Relaxed crystal structures

CsP3O8 (P-3), relaxed in r2SCAN+rVV10:
{"group": "P-3", "cell": {"a": 4.531, "c": 9.147}, "sites": [["Cs", "1a", 0, 0, 0], ["P", "1b", 0, 0, 0.5], ["P", "2d", "1/3", "2/3", 0.3303], ["O", "2d", "1/3", "2/3", 0.1688], ["O", "6g", 0.0434, 0.3215, 0.3915]]}

CsP3O8 (P-1), relaxed in r2SCAN+rVV10:
{"group": "P-1", "cell": {"a": 5.033, "b": 6.333, "c": 12.537, "alpha": 88.23, "beta": 78.14, "gamma": 89.83}, "sites": [["Cs", "2i", 0.8257, 0.2568, 0.3617], ["P", "2i", 0.1908, 0.6721, 0.1313], ["P", "2i", 0.6805, 0.8824, 0.1387], ["P", "2i", 0.3301, 0.751, 0.3398], ["O", "2i", 0.466, 0.7915, 0.0731], ["O", "2i", 0.9636, 0.7878, 0.0792], ["O", "2i", 0.6788, 0.1104, 0.1461], ["O", "2i", 0.1951, 0.4445, 0.1233], ["O", "2i", 0.6186, 0.7465, 0.2488], ["O", "2i", 0.1327, 0.7657, 0.2495], ["O", "2i", 0.302, 0.9527, 0.3962], ["O", "2i", 0.3018, 0.5428, 0.3963]]}

CsP3O8 (P-3), relaxed in r2SCAN:
{"group": "P-3", "cell": {"a": 4.552, "c": 9.262}, "sites": [["Cs", "1a", 0, 0, 0], ["P", "1b", 0, 0, 0.5], ["P", "2d", "1/3", "2/3", 0.3325], ["O", "2d", "1/3", "2/3", 0.1729], ["O", "6g", 0.0472, 0.3218, 0.3929]]}

CsP3O8 (P-1), relaxed in r2SCAN:
{"group": "P-1", "cell": {"a": 5.037, "b": 6.633, "c": 12.742, "alpha": 88.66, "beta": 78.37, "gamma": 90.27}, "sites": [["Cs", "2i", 0.8243, 0.2553, 0.3621], ["P", "2i", 0.1911, 0.6684, 0.1353], ["P", "2i", 0.6835, 0.8699, 0.1409], ["P", "2i", 0.3302, 0.75, 0.3397], ["O", "2i", 0.4645, 0.7842, 0.0773], ["O", "2i", 0.9615, 0.7719, 0.0833], ["O", "2i", 0.6925, 0.0878, 0.1457], ["O", "2i", 0.1994, 0.4508, 0.1286], ["O", "2i", 0.6179, 0.7458, 0.2504], ["O", "2i", 0.1329, 0.7613, 0.2506], ["O", "2i", 0.3023, 0.9435, 0.395], ["O", "2i", 0.3023, 0.5518, 0.3953]]}

K2BaCdP2 (Pmc21), relaxed in r2SCAN+rVV10:
{"group": "Pmc2_1", "cell": {"a": 4.659, "b": 9.167, "c": 7.937}, "sites": [["K", "2a", 0, 0.1635, 0], ["K", "2b", 0.5, 0.0745, 0.3273], ["Ba", "2a", 0, 0.4407, 0.3485], ["Cd", "2b", 0.5, 0.3171, 0.692], ["P", "2a", 0, 0.1787, 0.6088], ["P", "2b", 0.5, 0.3925, 0.0508]]}
